Relaxed structures from a DFT study of one Mn atom on free-standing pristine monolayer InSe

They can include metastable forms and reference structures, such as a clean host or a free molecule. Learned potentials proposed many of the starting structures, and made any amorphous part.

A slab (In32MnSe32, net moment 3 μB), relaxed in r2SCAN+rVV10:
65
Lattice="16.0297 0 0 -8.0149 13.8821 0 0 0 19" pbc="T T F"
Se 6.024 1.148 6.114
Se 10 1.149 6.115
Se 2.009 1.161 6.094
Se 14.017 1.161 6.098
Se -0.004 4.645 6.111
Se 4.004 4.648 6.111
Se 8.011 4.627 6.124
Se 12.018 4.646 6.112
Se -2.004 8.1 6.123
Se 1.997 8.101 6.122
Se 5.993 8.091 6.115
Se 10.03 8.09 6.114
Se -3.995 11.561 6.112
Se -0.002 11.566 6.123
Se 3.99 11.561 6.109
Se 8.013 11.564 6.093
In -0.001 2.319 7.334
In -6.008 12.725 7.335
In 6.004 12.722 7.334
In 4.017 2.323 7.367
In 8.011 2.316 7.399
In 12.008 2.322 7.369
In -2.012 5.79 7.393
In 2.004 5.792 7.392
In 6.009 5.784 7.397
In 10.014 5.784 7.397
In -4.007 9.25 7.394
In 8.012 9.246 7.367
In -0.003 9.256 7.403
In 3.999 9.25 7.392
In -1.999 12.726 7.395
In 1.995 12.726 7.394
In -0.001 2.366 10.127
In -5.969 12.701 10.129
In 5.964 12.698 10.127
In 4.054 2.343 10.175
In 8.011 2.316 10.191
In 11.967 2.345 10.176
In -2.016 5.792 10.184
In 2.009 5.793 10.184
In 6.008 5.783 10.188
In 10.014 5.784 10.189
In -4.007 9.244 10.184
In 4.001 9.244 10.183
In 8.011 9.196 10.174
In -0.003 9.255 10.194
In -1.996 12.729 10.186
In 1.992 12.729 10.185
Se 1.961 1.134 11.486
Se 14.062 1.134 11.479
Se 6.011 1.155 11.472
Se 10.011 1.155 11.472
Se -0.004 4.627 11.462
Se 4.004 4.632 11.473
Se 8.011 4.629 11.466
Se 12.019 4.633 11.474
Se -2.009 8.097 11.472
Se 2.003 8.097 11.472
Se 6.004 8.096 11.47
Se 10.019 8.096 11.471
Se -4.011 11.57 11.463
Se -0.002 11.572 11.471
Se 4.007 11.569 11.464
Se 8.012 11.614 11.483
Mn 16.024 0 12.907

A slab (In32MnSe32, net moment 3 μB), relaxed in r2SCAN+rVV10:
65
Lattice="16.0297 0 0 -8.0149 13.8821 0 0 0 19" pbc="T T F"
Se 2.059 1.125 5.993
Se 13.969 1.125 5.993
Se -0.001 4.693 5.993
Se 6.025 1.152 6.093
Se 10.002 1.152 6.093
Se 4.018 4.635 6.07
Se 8.014 4.626 6.096
Se 12.009 4.635 6.07
Se -2.008 8.114 6.093
Se 2.006 8.114 6.093
Se 6.009 8.099 6.096
Se 10.018 8.099 6.096
Se -3.997 11.558 6.093
Se -0.001 11.569 6.083
Se 3.994 11.558 6.092
Se 8.013 11.555 6.07
In -0.001 2.314 7.067
In 4.011 2.318 7.328
In 12.016 2.318 7.328
In -2.011 5.787 7.328
In 2.008 5.787 7.328
In -6.014 12.72 7.328
In 6.011 12.719 7.328
In 8.014 2.319 7.378
In 6.013 5.787 7.367
In 10.014 5.787 7.367
In -4.013 9.253 7.379
In -0.001 9.264 7.364
In 4.01 9.253 7.378
In 8.014 9.251 7.367
In -1.997 12.721 7.364
In 1.994 12.721 7.364
In -0.001 2.314 9.837
In 4.034 2.342 10.131
In 11.992 2.342 10.131
In -2.044 5.794 10.131
In 2.041 5.794 10.131
In -6.023 12.687 10.132
In 6.02 12.687 10.131
In 8.013 2.317 10.17
In 6.028 5.795 10.161
In 9.999 5.795 10.161
In 8.013 9.234 10.161
In -4.012 9.254 10.171
In -0.002 9.258 10.153
In 4.008 9.254 10.17
In -2.003 12.724 10.153
In 1.999 12.724 10.153
Se 1.915 1.208 11.37
Se 5.994 1.158 11.433
Se 10.033 1.158 11.433
Se 14.111 1.207 11.369
Se -0.002 4.527 11.369
Se 4.014 4.633 11.433
Se 8.013 4.626 11.449
Se 12.012 4.632 11.433
Se -1.998 8.084 11.433
Se 1.995 8.084 11.433
Se 6.008 8.099 11.449
Se 10.018 8.099 11.449
Se -4.018 11.582 11.433
Se -0.002 11.569 11.438
Se 4.014 11.582 11.433
Se 8.013 11.559 11.433
Mn -0.003 2.314 13.007

A slab (In32MnSe32, net moment 3 μB), relaxed in r2SCAN+rVV10:
65
Lattice="16.0297 0 0 -8.0149 13.8821 0 0 0 19" pbc="T T F"
Se 2.002 1.116 6.098
Se 6.024 1.114 6.112
Se 10.017 1.118 6.122
Se 14.01 1.114 6.112
Se -0.007 4.596 6.095
Se 4.011 4.596 6.095
Se 8.031 4.582 6.111
Se 12.003 4.582 6.111
Se -2.006 8.084 6.111
Se 2.002 8.078 6.115
Se 6.01 8.084 6.111
Se 10.017 8.064 6.122
Se -3.991 11.524 6.111
Se 0.002 11.536 6.122
Se 4.003 11.536 6.122
Se 7.996 11.524 6.111
In -0.007 2.278 7.336
In 4.011 2.278 7.336
In 2.002 5.753 7.337
In 8.021 2.278 7.393
In 12.013 2.279 7.393
In -2.018 5.757 7.362
In 6.023 5.757 7.362
In 10.017 5.752 7.398
In -4.011 9.219 7.398
In -0.006 9.227 7.394
In 4.01 9.227 7.394
In 8.015 9.219 7.398
In -6.013 12.675 7.362
In -2.002 12.684 7.393
In 2.002 12.691 7.402
In 6.006 12.684 7.393
In -0.047 2.255 10.128
In 4.051 2.255 10.128
In 2.002 5.797 10.13
In 8.024 2.282 10.184
In 12.01 2.282 10.184
In -2.054 5.776 10.17
In 6.058 5.776 10.17
In 10.017 5.751 10.19
In -4.01 9.219 10.19
In -0.01 9.227 10.184
In 4.015 9.227 10.184
In 8.014 9.219 10.19
In -6.013 12.627 10.169
In -2.003 12.679 10.184
In 2.002 12.69 10.193
In 6.007 12.679 10.184
Se 6.008 1.123 11.463
Se 10.017 1.124 11.471
Se 14.026 1.123 11.463
Se 2.002 1.163 11.478
Se 0.039 4.568 11.487
Se 3.965 4.568 11.487
Se 8.016 4.591 11.47
Se 12.018 4.591 11.47
Se -2.005 8.065 11.47
Se 2.002 8.06 11.461
Se 6.01 8.065 11.47
Se 10.017 8.063 11.466
Se -4.006 11.531 11.472
Se -0.004 11.532 11.471
Se 4.008 11.532 11.471
Se 8.01 11.531 11.472
Mn 2.002 3.428 12.905

A slab (In32MnSe32, net moment 1 μB), relaxed in r2SCAN+rVV10:
65
Lattice="16.0297 0 0 -8.0149 13.8821 0 0 0 19" pbc="T T F"
Se 13.874 1.103 6.317
Se -0.005 4.811 6.291
Se -2.036 8.166 6.538
Se 1.927 1.216 6.632
Se 9.925 1.155 6.581
Se 7.97 4.645 6.6
Se 11.976 4.653 6.552
Se 2 8.129 6.575
Se 6.01 8.104 6.647
Se 9.975 8.127 6.608
Se -0.04 11.597 6.588
Se 3.98 11.562 6.595
Se 3.997 4.575 6.72
Se -4.049 11.621 6.674
Se 8.041 11.632 6.722
Se 5.887 1.186 6.764
In -0.266 2.503 7.608
In 12.007 2.292 7.732
In -1.977 5.809 7.733
In 1.925 5.793 7.808
In -0.02 9.274 7.842
In 5.954 12.819 7.805
In 7.965 2.344 7.898
In 5.998 5.788 7.934
In 9.983 5.798 7.859
In -4.029 9.268 7.866
In 3.984 9.259 7.885
In 8 9.287 7.909
In -2.014 12.717 7.946
In 1.97 12.726 7.862
In -6.003 12.855 7.978
In 3.847 2.295 8.069
In 0.174 2.188 10.339
In 12.035 2.345 10.532
In -1.932 5.712 10.52
In 1.958 5.731 10.603
In 9.995 5.789 10.648
In -3.951 9.158 10.638
In 0.011 9.231 10.634
In 5.901 12.759 10.595
In 8.039 2.323 10.669
In 6.012 5.762 10.721
In 3.994 9.206 10.664
In 8.026 9.233 10.699
In -1.945 12.68 10.729
In 2.006 12.71 10.65
In -5.758 12.767 10.769
In 3.897 2.22 10.904
Se -0.01 4.47 11.796
Se 12.057 4.63 11.827
Se 10.081 1.167 11.878
Se -1.952 7.985 11.879
Se 1.988 8.033 11.908
Se 4.001 11.522 11.924
Se 8.022 11.72 11.895
Se 6.094 1.137 11.965
Se 3.961 4.645 11.967
Se 8.034 4.624 11.979
Se 6.016 8.109 11.98
Se 10.034 8.094 11.959
Se -3.881 11.393 11.998
Se 0.062 11.518 11.971
Se 13.851 1.079 12.077
Mn 0.195 0.484 12.428
Se 2.613 0.717 12.709

A slab (In32MnSe32, net moment 3 μB), relaxed in r2SCAN+rVV10:
65
Lattice="16.0297 0 0 -8.0149 13.8821 0 0 0 19" pbc="T T F"
Se 1.988 1.323 6.375
Se 7.862 11.498 6.375
Se 13.98 1.183 6.628
Se -0.059 4.733 6.601
Se 3.886 11.565 6.601
Se 9.963 1.173 6.667
Se 7.996 4.638 6.692
Se 3.992 4.663 6.66
Se 11.98 4.667 6.667
Se 1.941 8.134 6.679
Se 5.972 8.093 6.66
Se 5.991 1.102 6.777
Se 10.056 8.142 6.777
Se -2.089 8.197 6.795
Se -0.129 11.592 6.795
Se -4.183 11.669 6.895
In 0.022 2.359 7.777
In 5.981 12.683 7.777
In -6.396 12.947 7.822
In 3.916 2.312 7.865
In 11.979 2.338 7.912
In -2.049 5.822 7.943
In 1.967 5.805 7.914
In 3.971 9.276 7.914
In 7.97 9.334 7.866
In 1.948 12.745 7.943
In 7.986 2.333 7.986
In 5.987 5.798 7.957
In 9.988 5.799 7.986
In -0.027 9.27 8.031
In -4.063 9.357 8.147
In -2.121 12.721 8.147
Mn -7.327 13.485 10.294
In -0.026 2.449 10.587
In 5.88 12.68 10.587
In 3.951 2.266 10.657
In 11.972 2.343 10.693
In -1.995 5.744 10.723
In 2.021 5.774 10.703
In 6.017 5.781 10.737
In 4.025 9.245 10.703
In 8.027 9.328 10.658
In 2.043 12.738 10.723
In 7.992 2.32 10.772
In 10.002 5.801 10.772
In 0.063 9.218 10.816
In -5.128 12.214 10.877
In -3.864 9.184 10.958
In -1.871 12.636 10.958
Se 14.035 1.151 11.841
Se 1.916 1.131 11.911
Se 7.992 11.658 11.912
Se 5.957 1.169 12.026
Se 10.017 1.161 12.02
Se 0.018 4.621 12.007
Se 4.004 4.579 11.963
Se 8.003 4.634 12.049
Se 12.018 4.626 12.02
Se 2.083 8.052 12.036
Se 6.051 8.125 11.963
Se 9.981 8.138 12.026
Se 4.021 11.555 12.007
Se -1.874 7.96 12.123
Se 0.184 11.525 12.122
Se -3.466 11.256 12.625

A slab (In32MnSe32, net moment 1 μB), relaxed in r2SCAN+rVV10:
65
Lattice="16.0297 0 0 -8.0149 13.8821 0 0 0 19" pbc="T T F"
Se 2.15 1.244 6.413
Se 6.013 1.138 7.138
Se 10.025 1.145 7.121
Se 14.009 1.128 7.077
Se -0.034 4.573 7.114
Se 3.991 4.64 7.138
Se 8.002 4.622 7.075
Se 11.995 4.605 7.123
Se -2.039 8.079 7.141
Se 1.972 8.086 7.108
Se 6.003 8.112 7.121
Se 9.984 8.088 7.124
Se -0.028 11.549 7.109
Se -4.073 11.568 7.114
Se 7.98 11.57 7.077
Se 3.992 11.561 7.16
In 0.218 2.115 8.141
In -6.076 13.016 8.139
In 3.829 2.212 8.183
In 8.017 2.322 8.37
In 12.046 2.29 8.393
In -2.021 5.742 8.388
In 1.947 5.763 8.366
In 6.018 5.785 8.37
In 9.988 5.768 8.386
In -0.026 9.242 8.392
In 3.978 9.231 8.393
In -4.054 9.264 8.389
In 8.004 9.289 8.394
In -2.052 12.689 8.367
In 1.967 12.714 8.393
In 6.023 12.734 8.401
Mn 1.627 0.936 10.131
In 4.003 2.312 11.079
In 8.02 2.321 11.146
In 1.94 5.777 11.145
In 6.019 5.787 11.145
In -2.043 12.675 11.146
In 11.974 2.29 11.185
In -2.067 5.784 11.17
In 9.973 5.759 11.173
In -4.041 9.202 11.171
In -0.027 9.24 11.18
In 3.97 9.228 11.176
In 7.969 9.227 11.186
In 1.961 12.708 11.176
In 6.005 12.723 11.203
In -0.159 2.357 11.383
In -6.054 12.565 11.386
Se 5.978 1.154 12.347
Se 3.987 4.602 12.346
Se 3.972 11.55 12.435
Se 9.974 1.139 12.458
Se 7.98 4.608 12.465
Se 11.976 4.609 12.454
Se -0.066 4.696 12.513
Se -2.035 8.081 12.457
Se 1.97 8.071 12.459
Se 5.972 8.07 12.459
Se 9.979 8.069 12.455
Se -3.981 11.478 12.516
Se -0.042 11.555 12.459
Se 13.891 1.114 12.577
Se 2.094 1.211 12.587
Se 7.908 11.474 12.579

A slab (In32MnSe32, net moment 1 μB), relaxed in r2SCAN+rVV10:
65
Lattice="16.0297 0 0 -8.0149 13.8821 0 0 0 19" pbc="T T F"
Se -3.68 11.456 6.4
Se 10.029 8.111 6.749
Se 10.05 1.18 6.849
Se 8.022 4.647 6.814
Se 12.041 4.634 6.806
Se -1.946 8.029 6.776
Se 2.013 8.059 6.83
Se 5.947 8.05 6.785
Se 0.061 11.566 6.763
Se 3.932 11.556 6.807
Se 2.057 1.053 6.902
Se 6.011 1.204 6.868
Se 14.066 1.21 6.909
Se 0.037 4.518 6.928
Se 3.98 4.573 6.869
Se 7.859 11.577 7.029
In -3.944 9.317 7.94
In 7.98 9.104 8.04
In -5.554 12.482 7.993
In -1.968 12.693 7.993
In 8.038 2.342 8.107
In 12.029 2.364 8.142
In 5.989 5.745 8.093
In -1.973 5.753 8.108
In 2.004 5.763 8.149
In 10.043 5.803 8.063
In 3.987 9.249 8.102
In 0.008 9.256 8.059
In 1.97 12.742 8.116
In 5.781 12.813 8.139
In 3.985 2.28 8.196
In 0.107 2.2 8.26
Mn 8.345 11.786 9.5
In -4.083 9.453 10.736
In -0.045 9.312 10.844
In -2.074 12.767 10.799
In 8.026 2.363 10.887
In 12.027 2.368 10.932
In 1.983 5.836 10.935
In 5.983 5.789 10.878
In 10.041 5.807 10.852
In -2.042 5.872 10.887
In 7.948 9.054 10.86
In 3.967 9.283 10.892
In 1.933 12.77 10.901
In 3.97 2.405 11.003
In 5.846 12.812 10.957
In -6.031 13.294 11.006
In 0.062 2.384 11.057
Se 7.921 11.468 11.974
Se 6.026 1.177 12.127
Se 8.025 4.686 12.145
Se 10.058 8.148 12.086
Se -2.108 8.232 12.064
Se -0.088 11.618 12.125
Se -4.103 11.717 12.092
Se 10.015 1.197 12.181
Se 14.02 1.202 12.246
Se 4.009 4.726 12.23
Se 12.012 4.683 12.188
Se -0.057 4.759 12.22
Se 5.935 8.079 12.19
Se 1.949 8.171 12.163
Se 3.911 11.582 12.207
Se 2.045 1.546 12.6

A slab (In32MnSe32, net moment 1 μB), relaxed in r2SCAN+rVV10:
65
Lattice="16.0297 0 0 -8.0149 13.8821 0 0 0 19" pbc="T T F"
Se 8.015 11.568 6.317
Se 2.009 1.167 6.814
Se 6.014 1.16 6.809
Se 10.013 1.16 6.809
Se 14.019 1.176 6.808
Se -0.001 4.623 6.822
Se 4.009 4.624 6.832
Se 8.013 4.623 6.81
Se 12.016 4.626 6.831
Se -2.008 8.099 6.821
Se 2.006 8.1 6.823
Se 5.996 8.083 6.808
Se 10.023 8.087 6.811
Se -3.986 11.564 6.804
Se 0.001 11.573 6.83
Se 3.993 11.568 6.813
In 8.006 9.382 7.905
In -6.117 12.653 7.904
In 6.124 12.668 7.904
In -0.001 2.307 8.099
In 4.015 2.305 8.099
In 8.014 2.314 8.093
In 12.011 2.307 8.098
In -2.003 5.785 8.095
In 2 5.786 8.097
In 6.02 5.78 8.099
In 10.005 5.782 8.097
In -4.015 9.258 8.096
In -0.001 9.253 8.096
In 4.012 9.259 8.1
In -2.005 12.738 8.097
In 2.006 12.738 8.098
Mn 8.014 11.569 9.471
In -0.002 2.306 10.883
In 4.014 2.306 10.88
In 8.013 2.314 10.883
In 12.013 2.303 10.88
In -2.003 5.786 10.881
In 2 5.785 10.882
In 6.023 5.785 10.881
In 10.005 5.783 10.879
In -4.017 9.26 10.879
In -0.001 9.253 10.881
In 4.013 9.259 10.883
In -2.011 12.737 10.878
In 2.005 12.737 10.88
In 8.02 9.402 11.074
In 6.13 12.645 11.072
In -6.143 12.661 11.073
Se 4.011 4.627 12.145
Se 12.017 4.625 12.143
Se -0.004 11.574 12.144
Se 2.008 1.173 12.169
Se 6.014 1.159 12.166
Se 10.012 1.16 12.167
Se 14.019 1.163 12.161
Se -0.003 4.624 12.156
Se 8.014 4.623 12.166
Se -2.009 8.101 12.153
Se 2.005 8.1 12.156
Se 6.006 8.091 12.165
Se 10.027 8.087 12.167
Se -4.001 11.57 12.161
Se 3.988 11.566 12.169
Se 8.012 11.571 12.683

A slab (In32MnSe32, net moment 3 μB), relaxed in r2SCAN+rVV10:
65
Lattice="16.0297 0 0 -8.0149 13.8821 0 0 0 19" pbc="T T F"
Se 14.026 1.508 6.318
Se 3.916 11.549 6.61
Se 8.129 11.536 6.576
Se 9.997 1.149 6.825
Se 2.025 1.154 6.814
Se 6.012 1.194 6.789
Se 0.031 4.741 6.754
Se 4.024 4.673 6.824
Se 7.997 4.671 6.825
Se 11.991 4.738 6.755
Se -2.001 8.164 6.787
Se 2.047 8.168 6.916
Se 9.979 8.163 6.911
Se -4.019 11.606 6.889
Se 0.027 11.609 6.905
Se 6.007 8.185 6.986
In 6.038 13.001 7.429
In -0.052 2.371 7.898
In 12.075 2.369 7.902
In -2.004 5.844 8.037
In 4.019 2.349 8.08
In 8.002 2.349 8.084
In 2.022 5.822 8.11
In 6.011 5.813 8.144
In 10 5.819 8.109
In -3.99 9.274 8.125
In -0.016 9.273 8.132
In -6.098 12.718 8.094
In 2.102 12.722 8.119
In -2.001 12.787 8.106
In 4.012 9.422 8.194
In 8.011 9.421 8.177
In 6.003 12.162 10.034
In -0.016 2.235 10.695
In 12.03 2.236 10.699
In -2.007 5.771 10.826
In 4.028 2.329 10.866
In 7.989 2.328 10.871
In 1.985 5.739 10.886
In 10.03 5.739 10.885
In 6.008 5.792 10.926
In -3.987 9.227 10.904
In -0.026 9.225 10.912
In -6.091 12.689 10.928
In -2.009 12.756 10.872
In 3.983 9.365 11.022
In 8.031 9.359 11.005
In 2.08 12.683 10.956
Se 14.021 0.812 11.754
Se 1.967 1.181 12.072
Se 10.049 1.185 12.082
Se -0.048 4.506 12.064
Se 12.064 4.509 12.066
Se -4.004 11.578 12.121
Se -0.021 11.576 12.128
Se 6.007 1.173 12.178
Se 3.999 4.619 12.183
Se 8.017 4.621 12.184
Se -2.009 8.042 12.19
Se 1.965 8.037 12.17
Se 10.048 8.042 12.16
Se 6.01 8.128 12.18
Se 8.316 11.441 12.637
Se 3.674 11.424 12.682
Mn 5.989 12.308 12.678

A slab (In32MnSe32, net moment 1 μB), relaxed in r2SCAN+rVV10:
65
Lattice="16.0297 0 0 -8.0149 13.8821 0 0 0 19" pbc="T T F"
Se 14.004 1.311 6.32
Se 3.854 11.482 6.294
Se -0.069 11.563 6.538
Se 5.97 1.18 6.609
Se 9.981 1.184 6.553
Se 4.009 4.624 6.649
Se 0 4.654 6.595
Se 7.984 4.657 6.601
Se 11.985 4.707 6.582
Se -2.041 8.118 6.588
Se 1.982 8.086 6.576
Se 7.93 11.604 6.633
Se 1.969 1.101 6.722
Se 6.059 8.133 6.72
Se -4.067 11.578 6.675
Se 9.94 8.189 6.763
In 5.722 12.86 7.614
In 12.041 2.335 7.735
In 2.001 12.69 7.733
In -0.102 2.315 7.804
In -0.02 9.263 7.843
In 3.969 9.319 7.808
In 3.978 2.31 7.912
In 7.992 2.338 7.861
In -2.014 5.812 7.863
In 1.995 5.802 7.885
In 6.008 5.794 7.934
In 9.975 5.811 7.898
In -3.998 9.267 7.946
In -2.019 12.737 7.866
In -6.112 12.652 7.975
In 7.96 9.401 8.067
In 6.213 12.628 10.347
In 12.007 2.285 10.535
In 2.104 12.7 10.519
In 8.005 2.333 10.649
In -0.078 2.396 10.594
In 0.031 9.257 10.634
In 4.034 9.32 10.602
In -1.886 12.726 10.638
In 4.04 2.316 10.702
In -1.984 5.79 10.651
In 2.045 5.82 10.664
In 6.036 5.796 10.721
In 10.028 5.761 10.67
In -3.933 9.226 10.729
In -5.913 12.487 10.767
In 8.044 9.401 10.902
Se 10.039 1.126 11.828
Se 4.138 11.654 11.796
Se 1.881 1.078 11.893
Se 12.05 4.569 11.878
Se 0.042 4.657 11.925
Se 2.056 8.143 11.908
Se 0.128 11.58 11.88
Se 6.029 1.146 11.961
Se 4.006 4.619 11.981
Se 8.033 4.615 11.979
Se 10.081 8.039 11.964
Se -1.924 8.07 11.972
Se 5.977 8.132 11.967
Se -3.787 11.548 11.997
Se 14.016 1.349 12.078
Mn 7.702 13.473 12.429
Se 8.709 11.264 12.706

A slab (In32MnSe32, net moment 1 μB), relaxed in r2SCAN+rVV10:
65
Lattice="16.0297 0 0 -8.0149 13.8821 0 0 0 19" pbc="T T F"
Se -3.957 11.493 6.703
Se 7.92 11.478 6.679
Se 6.026 1.135 6.797
Se 13.989 1.135 6.79
Se 10.006 1.157 6.802
Se 7.992 4.617 6.843
Se 12.021 4.617 6.84
Se -0.016 4.686 6.765
Se 4 4.691 6.763
Se -2.01 8.102 6.81
Se 1.988 8.104 6.839
Se 5.991 8.099 6.806
Se 10.007 8.089 6.86
Se -0.03 11.582 6.866
Se 4 11.58 6.856
Se 2 1.301 7.099
In -6.047 12.434 7.971
In 8.014 2.294 8.104
In 12.001 2.294 8.099
In -0.198 2.435 8.119
In 4.19 2.447 8.122
In -2.002 5.799 8.098
In 1.992 5.776 8.096
In 5.986 5.8 8.101
In 10.008 5.76 8.107
In -3.995 9.244 8.101
In 7.974 9.24 8.097
In -0.018 9.256 8.109
In 3.998 9.255 8.103
In -2.078 12.721 8.109
In 1.989 12.743 8.108
In 6.053 12.717 8.093
Mn 1.997 0.687 9.507
In 8.014 2.294 10.894
In 12 2.294 10.89
In -0.2 2.439 10.873
In 4.182 2.432 10.878
In -2.001 5.799 10.888
In 1.994 5.774 10.896
In 5.986 5.798 10.89
In 10.008 5.76 10.886
In -3.989 9.239 10.899
In 7.98 9.243 10.895
In -0.013 9.253 10.891
In 4.002 9.256 10.885
In -2.067 12.717 10.906
In 1.997 12.743 10.888
In 6.063 12.72 10.89
In -5.998 12.439 11.043
Se 1.986 1.302 11.911
Se 12.023 4.617 12.149
Se 10.007 8.088 12.136
Se -0.014 11.579 12.139
Se 4.013 11.581 12.131
Se 6.028 1.137 12.207
Se 13.987 1.135 12.198
Se 10.008 1.158 12.191
Se 7.992 4.618 12.151
Se -0.017 4.689 12.225
Se 4.002 4.685 12.227
Se -2.006 8.095 12.187
Se 1.996 8.102 12.154
Se 5.995 8.1 12.182
Se -3.932 11.474 12.321
Se 7.939 11.489 12.298

A slab (In32MnSe32, net moment 1 μB), relaxed in r2SCAN+rVV10:
65
Lattice="16.0297 0 0 -8.0149 13.8821 0 0 0 19" pbc="T T F"
Se 14.011 1.281 6.689
Se 3.923 11.565 6.694
Se 2.017 1.206 6.792
Se 6.016 1.169 6.841
Se 4.026 4.644 6.803
Se 12.047 4.65 6.806
Se 8.031 4.66 6.842
Se -1.978 8.112 6.842
Se 5.999 8.103 6.793
Se 10.091 8.08 6.761
Se -3.937 11.559 6.765
Se 0.017 11.578 6.807
Se 10.03 1.178 6.856
Se 0.026 4.63 6.86
Se 2.041 8.119 6.863
Se 8.15 11.511 7.106
In 5.783 12.893 7.973
In -0.013 2.285 8.098
In 4.015 2.348 8.101
In 8.014 2.342 8.106
In 12.042 2.361 8.095
In -1.986 5.796 8.106
In 2.039 5.793 8.11
In 6.007 5.802 8.101
In 10.059 5.805 8.099
In 8.053 9.037 8.122
In -3.995 9.276 8.097
In 0.023 9.276 8.108
In 4.053 9.325 8.102
In -1.979 12.723 8.099
In 1.998 12.726 8.096
In -5.793 12.842 8.121
Mn 7.624 11.816 9.521
In -0.015 2.283 10.895
In 8.013 2.343 10.884
In 4.015 2.351 10.891
In 12.041 2.361 10.893
In -1.987 5.796 10.888
In 2.037 5.791 10.889
In 6.006 5.803 10.891
In 10.057 5.807 10.889
In 8.042 9.051 10.876
In -3.999 9.278 10.897
In 0.02 9.276 10.89
In 4.048 9.324 10.899
In -1.978 12.723 10.889
In 1.994 12.726 10.894
In -5.791 12.843 10.877
In 5.777 12.88 11.045
Se 8.165 11.514 11.917
Se 6.016 1.169 12.149
Se 10.029 1.179 12.134
Se 0.023 4.627 12.136
Se 8.031 4.66 12.148
Se 2.037 8.117 12.137
Se 2.019 1.209 12.201
Se 4.027 4.644 12.193
Se 12.044 4.649 12.184
Se -1.982 8.112 12.153
Se 5.998 8.101 12.204
Se 10.084 8.081 12.225
Se -3.932 11.561 12.228
Se 0.014 11.58 12.186
Se 14.006 1.28 12.303
Se 3.907 11.562 12.311

A slab (In32MnSe32, net moment 1 μB), relaxed in r2SCAN+rVV10:
65
Lattice="16.0297 0 0 -8.0149 13.8821 0 0 0 19" pbc="T T F"
Se 2.036 1.263 6.692
Se -3.896 11.542 6.69
Se 10.027 1.15 6.85
Se 14.024 1.188 6.798
Se 3.998 4.631 6.816
Se 8.012 4.641 6.85
Se 12.015 4.626 6.809
Se 1.994 8.092 6.848
Se 5.957 8.061 6.773
Se 10.044 8.083 6.798
Se 3.946 11.54 6.771
Se -0.003 11.56 6.814
Se 6.014 1.16 6.864
Se -0.011 4.608 6.866
Se -2.025 8.098 6.865
Se 7.88 11.495 7.092
In -5.766 12.863 7.954
In 0.029 2.263 8.104
In 4.001 2.341 8.105
In 8.03 2.324 8.114
In 12.028 2.331 8.108
In -2.024 5.773 8.113
In 2 5.777 8.113
In 5.986 5.786 8.11
In 10.035 5.784 8.109
In 7.996 9.031 8.124
In -4.036 9.305 8.103
In -0.008 9.257 8.112
In 4.011 9.258 8.103
In -1.983 12.708 8.104
In 1.992 12.703 8.108
In 5.802 12.824 8.125
Mn 8.419 11.807 9.495
In 0.029 2.264 10.901
In 4.002 2.343 10.903
In 8.03 2.323 10.893
In 12.028 2.331 10.898
In -2.025 5.773 10.893
In 2 5.777 10.895
In 5.986 5.786 10.9
In 10.035 5.783 10.899
In 7.992 9.028 10.88
In -4.038 9.306 10.9
In -0.01 9.257 10.894
In 4.009 9.257 10.904
In -1.983 12.708 10.902
In 1.992 12.704 10.898
In 5.803 12.823 10.88
In -5.763 12.87 11.032
Se 7.888 11.495 11.903
Se 6.014 1.16 12.142
Se -0.012 4.609 12.141
Se -2.027 8.099 12.14
Se 10.028 1.15 12.157
Se 14.025 1.188 12.207
Se 3.997 4.631 12.193
Se 8.012 4.639 12.158
Se 12.016 4.625 12.198
Se 1.992 8.093 12.159
Se 5.954 8.062 12.236
Se 10.043 8.085 12.206
Se 3.947 11.54 12.235
Se -0.003 11.56 12.192
Se 2.035 1.261 12.31
Se -3.903 11.545 12.309

A slab (In32MnSe32, net moment 1 μB), relaxed in r2SCAN+rVV10:
65
Lattice="16.0297 0 0 -8.0149 13.8821 0 0 0 19" pbc="T T F"
Se -3.989 11.529 6.736
Se 3.976 11.528 6.727
Se 1.99 1.216 6.77
Se 5.992 1.162 6.832
Se 10.026 1.161 6.834
Se 14.029 1.217 6.767
Se 4.011 4.672 6.809
Se 8.009 4.652 6.844
Se 12.005 4.674 6.808
Se 6.018 8.136 6.849
Se -0.006 11.567 6.787
Se -0.007 4.638 6.867
Se -2.024 8.114 6.857
Se 2.01 8.114 6.857
Se 9.998 8.139 6.853
Se 8.012 11.695 7.397
In -0.006 2.303 8.112
In 8.009 2.319 8.088
In 3.99 2.358 8.081
In 12.03 2.359 8.078
In -2.022 5.798 8.119
In 2.009 5.798 8.119
In 6 5.809 8.115
In 10.016 5.81 8.116
In -4.027 9.288 8.129
In -0.007 9.275 8.105
In 4.015 9.289 8.125
In -2.014 12.702 8.07
In 2.004 12.699 8.067
In -5.656 12.93 8.214
In 5.652 12.922 8.202
In 8.005 9.122 8.26
Mn 8.019 11.643 9.883
In -0.004 2.308 10.907
In 3.992 2.335 10.871
In 8.011 2.311 10.867
In 12.031 2.335 10.868
In -2.023 5.793 10.901
In 2.016 5.796 10.901
In 5.984 5.765 10.905
In 10.038 5.765 10.906
In -4.039 9.28 10.923
In -0.004 9.275 10.889
In 4.035 9.285 10.92
In -2.009 12.707 10.863
In 2.005 12.702 10.861
In 8.012 9.028 11.045
In -5.834 12.859 10.988
In 5.839 12.86 10.977
Se 10.027 1.149 12.114
Se 5.997 1.152 12.12
Se 14.009 1.243 12.25
Se -0.003 4.642 12.151
Se 3.996 4.621 12.192
Se 8.011 4.616 12.155
Se 12.026 4.618 12.192
Se -2.008 8.114 12.159
Se 2.003 8.118 12.156
Se 8.016 11.452 12.21
Se -0.002 11.583 12.163
Se 3.955 11.572 12.25
Se 2.013 1.244 12.254
Se 5.938 8.026 12.271
Se 10.085 8.025 12.273
Se -3.953 11.565 12.254
